Relaxed structures: amorphous Hf80Ta15Zr5 oxide

A learned potential made each cell by melting and quenching, and DFT then relaxed it at 0 K.

A cell of the glass, with its volume free (Hf26O66Ta4Zr2), relaxed in r2SCAN+rVV10:
98
Lattice="10.6835 0 0 0 10.6835 0 0 0 10.6835" pbc="T T T"
O 1.213 2.361 0.064
O 8.274 7.919 0.089
O 3.018 3.945 0.35
O 7.176 0.579 0.47
O 8.443 4.561 0.506
O 6.343 6.39 0.622
Hf 4.687 5.04 0.72
Hf 0.198 0.692 0.943
Hf 7.614 2.61 1.138
Hf 2.806 8.568 1.199
O 3.53 6.642 1.347
O 10.381 9.267 1.26
O 1.972 10.448 1.423
O 0.283 4.469 1.47
O 5.889 3.686 1.556
O 6.359 8.886 1.64
Hf 1.966 3.413 1.972
O 9.149 0.702 2.114
Zr 7.577 7.236 2.196
O 9.694 6.773 2.398
Hf 7.347 10.477 2.477
O 0.858 1.804 2.629
O 3.429 1.904 2.584
O 6.563 1.658 2.734
O 3.699 4.455 2.669
O 3.767 9.503 2.79
O 8.948 3.104 2.853
O 1.623 7.704 2.873
O 8.509 8.863 3.119
Hf 9.738 4.884 3.213
Ta 10.487 8.448 3.193
Hf 5.061 2.803 3.349
Hf 2.391 0.339 3.365
O 7.615 5.73 3.456
Hf 3.221 6.299 3.468
O 5.009 7.121 3.464
O 0.377 10.28 3.719
O 1.014 4.402 3.811
Hf 9.901 1.446 3.904
O 6.18 9.96 4.085
O 5.778 4.272 4.461
Hf 4.59 8.849 4.518
O 8.245 0.782 4.621
O 10.254 7.911 5.001
O 2.392 1.863 5.085
O 3.118 4.988 5.089
O 3.039 10.109 5.065
O 5.087 1.687 5.236
O 8.929 4.842 5.209
O 3.326 7.347 5.341
Ta 6.988 5.298 5.351
O 10.457 2.582 5.476
Hf 6.661 0.449 5.734
Hf 1.649 3.651 5.674
O 6.593 7.138 5.735
Zr 3.454 0.831 6.514
O 7.781 9.482 6.477
O 5.14 9.861 6.465
O 10.659 10.436 6.453
O 0.295 4.818 6.676
Ta 3.683 5.968 6.74
Hf 9.601 8.71 6.73
O 7.355 3.841 6.751
Hf 9.341 3.585 6.867
O 5.384 5.153 6.908
O 2.902 4.215 7.297
Hf 6.32 8.335 7.36
O 6.826 1.376 7.544
O 1.597 2.052 7.683
O 4.36 7.689 7.676
O 8.972 7.059 7.789
O 2.402 10.271 7.819
Ta 0.387 0.592 8.041
O 2.264 6.54 7.978
O 9.57 1.843 8.055
O 4.214 2.045 8.141
Hf 5.853 3.245 8.122
O 0.51 8.248 8.086
Hf 0.263 6.101 8.225
Hf 2.671 8.468 8.629
O 9.25 4.598 8.678
O 9.24 9.959 8.741
O 6.546 7.038 8.914
O 6.581 9.701 8.987
Hf 2.74 3.291 9.13
Hf 7.817 0.775 9.211
O 1.103 4.491 9.225
O 4.726 4.392 9.417
O 6.978 2.737 9.695
Hf 8.145 6.086 9.782
O 0.616 10.551 9.798
O 10.177 6.491 10.076
Hf 10.218 8.588 10.077
O 4.069 8.772 10.241
O 1.587 8.133 10.341
Hf 10.292 3.795 10.407
Hf 6.072 8.419 10.416
O 9.34 1.982 10.644

A cell of the glass, with its volume free (Hf26O69Ta6Zr), relaxed in r2SCAN+rVV10:
102
Lattice="10.8143 0 0 0 10.8143 0 0 0 10.8143" pbc="T T T"
Hf 2.986 1.017 0.122
O 6.072 4.654 0.294
O 0.987 0.446 0.504
Hf 7.747 8.033 0.521
Hf 6.156 2.323 0.635
O 0.554 5.8 0.722
O 3.577 7.643 0.691
O 10.332 2.688 0.967
O 9.394 9.268 1.133
Hf 4.795 9.382 1.191
O 3.508 5.068 1.308
O 8.928 6.62 1.303
O 4.596 0.551 1.352
O 6.11 7.119 1.372
O 7.463 1.107 1.477
O 2.345 2.405 1.611
Hf 9.771 4.593 1.714
Hf 10.698 7.575 1.685
Ta 6.378 5.427 2.181
O 7.898 4.3 2.265
Hf 0.597 1.775 2.534
Hf 3.244 6.833 2.498
O 5.48 3.586 2.573
O 6.949 9.173 2.599
O 1.589 8.058 2.71
Hf 8.207 10.743 2.749
Hf 3.35 3.594 2.841
O 4.332 8.558 3.045
O 10.182 0.29 3.12
O 10.513 5.925 3.165
O 10.452 3.416 3.337
O 4.973 6.08 3.404
O 9.922 8.42 3.494
O 1.888 0.311 3.623
O 2.374 5.281 3.569
O 7.444 6.555 3.73
O 4.226 2.035 4.018
O 1.853 2.849 4.141
Hf 5.975 7.95 4.079
Hf 0.832 9.453 4.075
O 7.225 1.015 4.164
Hf 6.031 2.93 4.618
Hf 0.723 4.66 4.581
Hf 9.253 6.898 4.668
Ta 2.874 1.194 5.139
O 7.817 3.529 5.098
O 2.223 8.677 5.316
O 9.592 5.065 5.398
O 6.356 9.533 5.357
O 5.116 4.401 5.543
O 0.438 6.751 5.596
O 10.522 9.664 5.714
O 3.921 10.627 5.709
O 9.24 1.47 6.026
O 5.126 7.366 5.951
Hf 7.177 0.426 6.081
O 8.429 7.816 6.23
Ta 9.238 3.381 6.273
O 1.26 0.961 6.368
O 0.448 3.571 6.368
O 2.91 5.929 6.372
O 6.076 2.075 6.471
O 3.365 2.377 6.604
Ta 1.854 7.377 6.651
Hf 4.844 9.201 6.855
Ta 10.427 0.092 7.087
Hf 4.859 5.577 7.058
O 8.442 10.533 7.511
O 6.867 5.933 7.559
O 5.712 0.081 7.654
O 3.119 8.643 7.803
Hf 1.664 2.645 7.853
O 8.669 3.559 8.044
Ta 7.96 7.498 8.034
Hf 4.76 2.139 8.213
O 6.38 8.651 8.164
O 10.757 1.578 8.448
O 9.411 6.279 8.394
O 0.25 9.75 8.437
O 3.173 3.916 8.539
O 1.34 6.908 8.538
O 5.609 4.023 8.569
O 2.907 1.319 8.931
O 4.049 6.456 9.08
O 0.585 3.813 9.231
Hf 7.152 10.451 9.192
Hf 7.434 4.776 9.336
O 8.627 8.786 9.51
Hf 0.074 5.658 9.579
O 5.925 1.2 9.722
Hf 2.691 8.062 9.736
Hf 9.625 2.559 9.891
O 7.295 6.697 9.886
O 8.928 0.572 10.01
Zr 4.123 4.753 10.178
O 7.644 2.897 10.264
O 9.264 4.656 10.44
Hf 10.47 10.055 10.351
O 3.418 9.854 10.459
O 4.238 2.727 10.667
O 0.809 8.33 10.745
O 6.359 9.475 10.782

A cell of the glass, with its volume free (Hf26O66Ta4Zr2), relaxed in r2SCAN+rVV10:
98
Lattice="10.5604 0 0 0 10.5604 0 0 0 10.5604" pbc="T T T"
Hf 7.838 1.086 0.02
O 3.68 7.433 0.094
O 5.663 4.773 0.167
Hf 7.939 8.151 0.184
O 3.86 10.023 0.247
Hf 9.4 4.743 0.298
O 7.843 6.052 0.397
O 9.962 0.691 0.507
O 3.187 2.169 0.528
O 5.915 1.886 0.608
O 8.086 3.108 0.827
O 1.494 3.951 1.224
Zr 5.268 6.544 1.311
O 1.649 6.794 1.315
Hf 2.734 8.601 1.517
O 7.846 10.251 1.491
Ta 6.323 3.642 1.642
O 6.367 8.169 1.662
O 9.246 8.147 1.788
O 9.865 5.483 2.107
O 1.159 9.623 2.187
Hf 9.784 10.271 2.328
Ta 2.665 2.734 2.365
O 4.658 3.16 2.425
O 1.247 1.538 2.646
O 6.138 5.319 2.689
Hf 1.195 5.426 2.763
O 3.921 7.153 2.771
O 6.064 0.625 3.238
Hf 6.77 9.426 3.194
O 3.538 9.504 3.171
O 7.068 3.046 3.422
Hf 9.133 6.996 3.547
O 9.324 1.189 3.713
O 3.468 1.498 3.7
O 2.533 4.151 3.671
Hf 2.017 0.087 3.91
O 8.598 9.369 3.984
O 0.526 6.856 4.092
O 0.185 3.839 4.225
O 8.498 5.186 4.166
Hf 5.314 2.086 4.252
O 7.23 7.282 4.288
Hf 8.868 3.168 4.484
O 0.386 9.495 4.539
Hf 4.035 8.15 4.647
O 5.745 9.153 4.967
Hf 6.676 5.245 5.08
O 5.151 3.913 5.279
Hf 9.658 0.149 5.497
O 1.12 1.173 5.466
O 2.637 6.896 5.486
O 5.162 6.719 5.74
O 2.666 9.46 5.705
Hf 1.406 3.315 5.766
Hf 0.991 8.008 5.835
O 9.431 7.603 6.006
O 5.807 1.467 6.147
O 9.432 2.022 6.116
O 7.71 3.741 6.093
O 3.253 2.006 6.151
Hf 7.224 8.145 6.183
O 8.061 10.028 6.549
O 2.859 4.357 6.648
O 10.381 4.603 6.832
O 7.387 6.2 6.88
Hf 3.715 6.047 7.021
Hf 4.694 3.055 7.146
Hf 2.214 0.769 7.343
O 0.361 10.082 7.466
O 5.968 8.888 7.621
Zr 6.592 0.365 7.658
O 0.995 2.522 7.654
Hf 9.588 6.279 7.697
O 0.87 7.185 7.695
Hf 9.409 3.066 7.843
O 5.208 4.957 7.93
O 3.333 7.578 8.244
O 3.997 0.004 8.279
O 8.315 1.447 8.614
O 5.766 2.085 8.625
O 3.388 2.369 8.677
O 8.415 4.608 8.801
O 8.25 7.337 8.815
Hf 6.784 5.765 8.972
Hf 4.619 8.783 9.243
O 2.429 4.962 9.254
O 1.486 0.906 9.414
Ta 0.116 10.164 9.467
O 8.816 9.637 9.637
Hf 1.77 3.127 9.738
O 10.313 3.242 9.743
O 10.435 6.05 9.715
Hf 1.776 6.773 9.671
O 6.204 10.421 9.728
O 6.01 7.423 9.909
Ta 4.489 1.214 9.962
O 1.19 8.807 10.113

A cell of the glass, with its volume free (Hf26O69Ta6Zr), relaxed in r2SCAN+rVV10:
102
Lattice="10.7462 0 0 0 10.7462 0 0 0 10.7462" pbc="T T T"
Hf 10.59 2.716 0.184
Hf 8.105 4.488 0.333
O 1.339 10.185 0.256
O 9.555 0.051 0.388
O 1.754 3.453 0.428
O 10.235 4.747 0.379
Ta 3.466 10.196 0.374
Hf 7.359 10.741 0.52
O 6.22 1.636 1.023
O 8.549 6.469 1.028
O 5.888 7.031 1.053
O 5.292 10.007 1.072
O 8.73 2.707 1.222
O 0.077 7.872 1.319
O 7.638 8.835 1.303
O 2.962 5.546 1.638
O 4.077 3.228 1.734
O 3.147 8.62 1.694
O 6.725 4.301 1.843
O 2.828 0.564 1.906
O 0.489 1.968 1.996
Hf 5.001 5.365 2.02
Hf 1.893 7.249 2.13
Hf 0.528 10.737 2.092
Hf 2.171 3.508 2.416
Hf 5.792 8.597 2.491
Hf 7.172 2.376 2.702
Hf 9.196 7.786 2.678
O 7.591 0.449 2.911
O 9.691 9.78 3.016
O 1.146 5.091 3.226
O 4.899 6.979 3.291
Zr 3.793 0.859 3.647
O 0.396 7.814 3.699
O 7.427 8.224 3.704
O 5.424 2.047 3.902
O 4.815 9.81 3.895
O 1.406 10.457 3.863
O 2.29 2.307 4.016
O 4.433 4.626 3.979
O 9.415 6.1 3.997
O 2.518 7.278 4.26
O 7.549 3.29 4.464
Hf 8.582 10.549 4.653
O 9.971 1.215 4.798
Ta 0.725 6.137 4.782
O 6.669 5.678 5.103
Hf 4.14 6.339 5.098
Hf 5.613 3.626 5.342
Hf 1.506 9.051 5.347
Hf 8.537 4.819 5.397
O 3.162 0.21 5.509
Hf 1.08 1.32 5.457
O 9.188 8.864 5.647
Hf 7.277 7.662 5.68
O 6.79 9.86 5.737
O 2.342 5.338 5.848
O 10.581 4.904 5.881
O 5.27 7.765 5.964
Hf 4.697 9.721 6.046
O 4.005 2.719 6.254
O 0.615 7.478 6.339
O 0.795 10.419 6.546
O 1.315 2.906 6.708
O 4.65 5.107 6.695
O 8.578 6.408 6.684
O 3.018 8.561 6.708
O 7.789 1.047 6.831
O 9.075 3.357 6.798
O 6.589 3.834 7.2
Ta 2.977 3.97 7.198
Hf 9.648 7.974 7.583
O 7.544 8.382 7.613
Hf 10.603 4.2 7.8
O 5.302 10.482 7.765
Ta 7.169 10.274 7.893
Hf 7.803 2.577 8.163
O 9.308 10.073 8.276
O 3.283 5.991 8.497
O 10.509 6.114 8.483
Hf 2.418 7.811 8.502
Hf 5.617 5.154 8.679
O 1.607 4.131 8.756
O 4.064 3.571 8.854
O 0.604 8.664 8.861
O 5.652 7.125 9.113
O 9.31 3.393 9.335
O 7.452 0.938 9.386
O 0.351 1.44 9.35
O 7.538 5.711 9.538
O 3.395 9.02 9.62
Ta 10.627 10.412 9.59
O 9.005 7.918 9.681
O 6.623 3.449 9.774
O 6.841 9.422 9.77
O 3.922 1.031 10.207
Hf 2.739 5.018 10.245
Ta 7.094 7.548 10.296
O 1.707 6.736 10.496
Hf 10.349 6.672 10.47
Hf 4.907 2.686 10.683
O 4.763 4.939 10.674

A cell of the glass, with its volume free (Hf26O66Ta4Zr2), relaxed in r2SCAN+rVV10:
98
Lattice="10.57 0 0 0 10.57 0 0 0 10.57" pbc="T T T"
Hf 2.24 0.602 0.063
O 4.888 3.049 0.093
O 6.394 5.095 0.102
O 1.388 4.845 0.473
O 0.346 0.278 0.582
O 0.506 7.607 0.733
Hf 7.246 9.006 0.687
Zr 9.13 1.37 0.775
O 3.479 9.637 0.822
Hf 3.148 3.649 0.893
O 10.486 2.897 0.956
Hf 5.179 6.347 1.117
Hf 6.565 3.294 1.247
O 9.401 5.444 1.261
O 9.215 8.981 1.321
O 3.114 7.05 1.357
O 2.886 1.719 1.675
O 7.284 1.549 1.871
O 7.521 7.201 1.975
Ta 9.571 7.241 2.013
Ta 0.141 4.36 2.102
O 4.433 4.747 2.229
O 6.847 9.645 2.545
Ta 3.241 8.636 2.567
O 9.359 0.578 2.721
O 2.033 3.983 2.741
O 7.295 4.246 2.828
O 5.017 7.579 2.83
O 1.732 9.752 2.832
O 0.344 6.153 3.096
Hf 3.081 1.248 3.601
O 4.764 2.312 3.563
Hf 7.6 0.644 3.746
Hf 3.134 5.448 3.666
O 9.995 3.712 3.81
O 9.639 8.181 3.753
O 2.505 7.374 3.886
Hf 6.737 7.998 3.866
O 4.044 9.988 3.885
Hf 0.051 10.169 3.958
O 1.063 1.399 4.082
Hf 8.066 4.165 4.607
O 7.103 2.328 4.699
O 7.467 6.259 4.695
Hf 0.55 6.978 5.047
O 6.747 9.793 5.004
O 1.608 4.962 5.126
O 9.182 0.358 5.19
O 4.257 4.919 5.181
O 2.935 2.468 5.348
Hf 5.171 2.947 5.422
Hf 0.78 2.988 5.383
O 5.314 7.715 5.4
O 0.664 8.975 5.58
Hf 4.867 9.687 5.881
O 6.638 4.285 6.063
O 4.856 1.159 6.336
O 9.422 3.014 6.309
O 9.82 6.255 6.331
Hf 6.328 6.307 6.498
O 2.05 7.038 6.541
O 1.113 1.123 6.721
O 3.069 9.942 6.792
Zr 2.804 5.112 6.935
Hf 9.73 0.894 7.065
O 7.622 7.72 7.186
O 1.491 3.436 7.298
Hf 3.039 1.592 7.386
Hf 1.545 8.791 7.45
O 4.018 3.461 7.638
O 7.805 1.015 7.682
O 4.719 5.853 7.722
O 5.578 9.23 7.704
O 9.692 9.622 7.901
Hf 9.069 6.627 8.184
O 7.214 5.327 8.255
Hf 7.528 9.679 8.29
Hf 8.203 3.217 8.358
O 6.256 2.95 8.483
O 1.818 5.361 8.668
O 9.969 2.131 8.824
O 9.573 4.76 8.849
O 0.337 7.502 8.794
O 3.045 7.946 8.937
Ta 5.396 4.495 9.015
O 3.67 0.586 9.094
Hf 0.693 3.72 9.226
O 1.399 9.928 9.167
Hf 4.481 9.32 9.42
O 8.356 8.036 9.625
O 2.214 2.529 9.871
O 6.264 10.163 9.903
Hf 10.235 9.183 10.028
Hf 2.011 6.707 10.135
O 8.558 10.464 10.093
O 3.882 5.361 10.249
O 8.006 2.921 10.427
O 5.561 7.914 10.562

A cell of the glass, with its volume free (Hf26O69Ta6Zr), relaxed in r2SCAN+rVV10:
102
Lattice="10.7871 0 0 0 10.7871 0 0 0 10.7871" pbc="T T T"
O 9.273 4.537 0.036
O 3.647 9.824 0.033
Hf 9.051 8.45 0.117
Hf 3.059 3.783 0.171
O 1.708 0.495 0.418
O 3.668 1.878 0.568
Hf 2.804 7.926 0.622
Hf 5.421 5.674 0.727
O 0.727 7.532 0.697
O 5.003 7.744 0.673
O 3.116 5.886 0.936
Hf 0.115 5.519 1.099
O 7.568 9.381 1.193
Ta 8.534 2.951 1.289
O 10.317 2.108 1.384
O 10.039 9.904 1.435
O 6.961 4.243 1.629
O 9.33 6.977 1.72
Hf 3.343 0.246 1.828
O 1.533 4.026 1.818
O 5.219 9.987 1.785
O 4.361 4.119 1.969
O 2.071 9.23 2.175
O 7.75 1.714 2.514
O 9.651 4.39 2.459
O 6.338 6.701 2.474
Hf 0.269 8.401 2.655
Hf 8.053 5.71 2.848
O 3.673 7.339 2.844
Ta 5.404 8.407 2.83
Hf 8.464 10.563 2.916
O 4.863 1.532 2.988
Hf 2.877 5.335 2.991
O 1.038 6.459 2.993
Hf 0.703 2.516 3.177
O 2.238 1.213 3.277
Hf 5.608 3.334 3.429
O 10.129 0.963 3.66
O 9.412 8.864 3.69
O 6.858 9.219 3.706
O 3.971 9.818 3.771
O 7.394 4.16 4.125
O 4.649 5.073 4.137
O 2.148 3.863 4.214
Hf 2.783 8.306 4.454
O 8.041 6.573 4.65
Hf 3.965 0.885 4.689
O 1.042 9.13 4.672
O 10.618 3.152 4.892
O 5.072 7.742 4.969
O 8.211 10.753 5.001
Hf 8.115 8.496 5.165
O 4.656 2.686 5.332
O 2.553 6.407 5.279
Hf 9.433 1.451 5.556
Hf 1.094 4.72 5.685
O 10.139 5.694 5.812
Ta 4.777 5.871 5.875
Hf 8.217 4.751 5.956
O 5.142 10.711 5.982
O 2.529 1.053 6.107
O 8.331 2.86 6.361
O 6.263 5.012 6.385
O 3.101 8.931 6.427
O 9.43 8.462 6.708
Hf 1.336 10.166 6.79
O 10.303 0.246 6.908
O 3.541 4.761 6.883
O 7.007 8.918 6.857
Ta 5.135 9.123 6.913
O 1.326 3.191 6.991
Hf 3.417 2.751 7.055
O 4.656 7.164 7.389
O 1.216 5.664 7.648
O 8.164 6.166 7.576
Hf 10.225 6.79 7.601
O 0.938 8.26 7.569
Hf 2.603 7.131 7.695
O 7.693 0.737 7.897
Hf 8.634 9.849 8.011
O 4.77 1.841 8.209
O 9.843 4.531 8.247
O 2.056 10.758 8.489
O 4.912 9.691 8.653
Ta 0.633 3.615 8.756
O 7.122 3.881 8.931
Hf 6.683 1.915 9.026
O 2.587 2.82 9.116
O 10.69 2.044 9.341
Ta 8.196 5.323 9.342
O 2.811 7.487 9.523
O 7.565 8.924 9.498
Zr 3.523 0.703 9.597
O 9.631 6.926 9.563
O 9.92 9.874 9.614
O 4.677 4.519 10.117
O 1.176 4.694 10.245
O 5.775 0.682 10.31
O 7.069 6.3 10.494
O 8.156 1.965 10.557
Hf 5.892 9.511 10.625
Hf 10.678 0.621 10.776
